Relaxed structures: Zr2ZnN

In Zr2ZnN, every Zn atom was replaced by Cd or Hg. Each began in the structure of Zr2ZnN, and the atoms and the lattice relaxed within its symmetry.

Zr2ZnN (Cmcm), relaxed in vdW-DF3-opt1 (Quantum ESPRESSO):
{"group": "Cmcm", "cell": {"a": 3.258, "b": 16.938, "c": 4.432}, "sites": [["N", "4c", 0, 0.3027, 0.25], ["Zn", "4c", 0, 0.46, 0.75], ["Zr", "4c", 0, 0.1051, 0.75], ["Zr", "4c", 0, 0.29, 0.75]]}

Zr2ZnN (Cmcm), relaxed in r2SCAN+D3(BJ)+SOC (our DFT code):
{"group": "Cmcm", "cell": {"a": 3.269, "b": 17.014, "c": 4.423}, "sites": [["N", "4c", 0, 0.3026, 0.25], ["Zn", "4c", 0, 0.4609, 0.75], ["Zr", "4c", 0, 0.1053, 0.75], ["Zr", "4c", 0, 0.2902, 0.75]]}

Zr2ZnN (Cmcm), relaxed in HISS (our DFT code):
{"group": "Cmcm", "cell": {"a": 3.274, "b": 17.174, "c": 4.423}, "sites": [["N", "4c", 0, 0.3019, 0.25], ["Zn", "4c", 0, 0.4615, 0.75], ["Zr", "4c", 0, 0.1084, 0.75], ["Zr", "4c", 0, 0.2895, 0.75]]}

Zr2CdN (Cmcm), relaxed in r2SCAN+D3(BJ)+SOC (our DFT code):
{"group": "Cmcm", "cell": {"a": 3.274, "b": 17.973, "c": 4.552}, "sites": [["Cd", "4c", 0, 0.4574, 0.75], ["N", "4c", 0, 0.2995, 0.25], ["Zr", "4c", 0, 0.1161, 0.75], ["Zr", "4c", 0, 0.2881, 0.75]]}

Zr2CdN (Cmcm), relaxed in HISS (our DFT code):
{"group": "Cmcm", "cell": {"a": 3.279, "b": 18.092, "c": 4.545}, "sites": [["Cd", "4c", 0, 0.4575, 0.75], ["N", "4c", 0, 0.299, 0.25], ["Zr", "4c", 0, 0.118, 0.75], ["Zr", "4c", 0, 0.2876, 0.75]]}

Zr2HgN (Cmcm), relaxed in PBEsol (our DFT code):
{"group": "Cmcm", "cell": {"a": 3.253, "b": 17.705, "c": 4.551}, "sites": [["Hg", "4c", 0, 0.4537, 0.75], ["N", "4c", 0, 0.3002, 0.25], ["Zr", "4c", 0, 0.1132, 0.75], ["Zr", "4c", 0, 0.2872, 0.75]]}

Zr2HgN (Cmcm), relaxed in vdW-DF3-opt1 (Quantum ESPRESSO):
{"group": "Cmcm", "cell": {"a": 3.265, "b": 17.772, "c": 4.566}, "sites": [["Hg", "4c", 0, 0.4532, 0.75], ["N", "4c", 0, 0.3002, 0.25], ["Zr", "4c", 0, 0.1133, 0.75], ["Zr", "4c", 0, 0.2872, 0.75]]}

Zr2HgN (Cmcm), relaxed in r2SCAN+D3(BJ)+SOC (our DFT code):
{"group": "Cmcm", "cell": {"a": 3.278, "b": 17.716, "c": 4.548}, "sites": [["Hg", "4c", 0, 0.4538, 0.75], ["N", "4c", 0, 0.3007, 0.25], ["Zr", "4c", 0, 0.1127, 0.75], ["Zr", "4c", 0, 0.2875, 0.75]]}

Zr2HgN (Cmcm), relaxed in HSE06 (our DFT code):
{"group": "Cmcm", "cell": {"a": 3.286, "b": 17.845, "c": 4.553}, "sites": [["Hg", "4c", 0, 0.4537, 0.75], ["N", "4c", 0, 0.3002, 0.25], ["Zr", "4c", 0, 0.1146, 0.75], ["Zr", "4c", 0, 0.2868, 0.75]]}

Zr2HgN (Cmcm), relaxed in HISS (our DFT code):
{"group": "Cmcm", "cell": {"a": 3.285, "b": 17.824, "c": 4.539}, "sites": [["Hg", "4c", 0, 0.4539, 0.75], ["N", "4c", 0, 0.3002, 0.25], ["Zr", "4c", 0, 0.1145, 0.75], ["Zr", "4c", 0, 0.287, 0.75]]}

Zr2HgN (Cmcm), held on the lattice of Zr2ZnN, relaxed in r2SCAN (our DFT code):
{"group": "Cmcm", "cell": {"a": 3.285, "b": 17.116, "c": 4.441}, "sites": [["Hg", "4c", 0, 0.4535, 0.75], ["N", "4c", 0, 0.3019, 0.25], ["Zr", "4c", 0, 0.11, 0.75], ["Zr", "4c", 0, 0.287, 0.75]]}

Zr2HgN (Cmcm), held on the lattice of Zr2ZnN, relaxed in PBEsol (our DFT code):
{"group": "Cmcm", "cell": {"a": 3.248, "b": 16.932, "c": 4.425}, "sites": [["Hg", "4c", 0, 0.4535, 0.75], ["N", "4c", 0, 0.302, 0.25], ["Zr", "4c", 0, 0.1093, 0.75], ["Zr", "4c", 0, 0.2867, 0.75]]}

Zr2HgN (Cmcm), held on the lattice of Zr2ZnN, relaxed in r2SCAN+D3(BJ)+SOC (our DFT code):
{"group": "Cmcm", "cell": {"a": 3.269, "b": 17.015, "c": 4.422}, "sites": [["Hg", "4c", 0, 0.4536, 0.75], ["N", "4c", 0, 0.3022, 0.25], ["Zr", "4c", 0, 0.1092, 0.75], ["Zr", "4c", 0, 0.2872, 0.75]]}

Zr2HgN (Cmcm), held on the lattice of Zr2ZnN, relaxed in HSE06 (our DFT code):
{"group": "Cmcm", "cell": {"a": 3.277, "b": 17.182, "c": 4.439}, "sites": [["Hg", "4c", 0, 0.4537, 0.75], ["N", "4c", 0, 0.3015, 0.25], ["Zr", "4c", 0, 0.1112, 0.75], ["Zr", "4c", 0, 0.2868, 0.75]]}

Zr2HgN (Cmcm), held on the lattice of Zr2ZnN, relaxed in HISS (our DFT code):
{"group": "Cmcm", "cell": {"a": 3.274, "b": 17.177, "c": 4.423}, "sites": [["Hg", "4c", 0, 0.4539, 0.75], ["N", "4c", 0, 0.3015, 0.25], ["Zr", "4c", 0, 0.1113, 0.75], ["Zr", "4c", 0, 0.2872, 0.75]]}
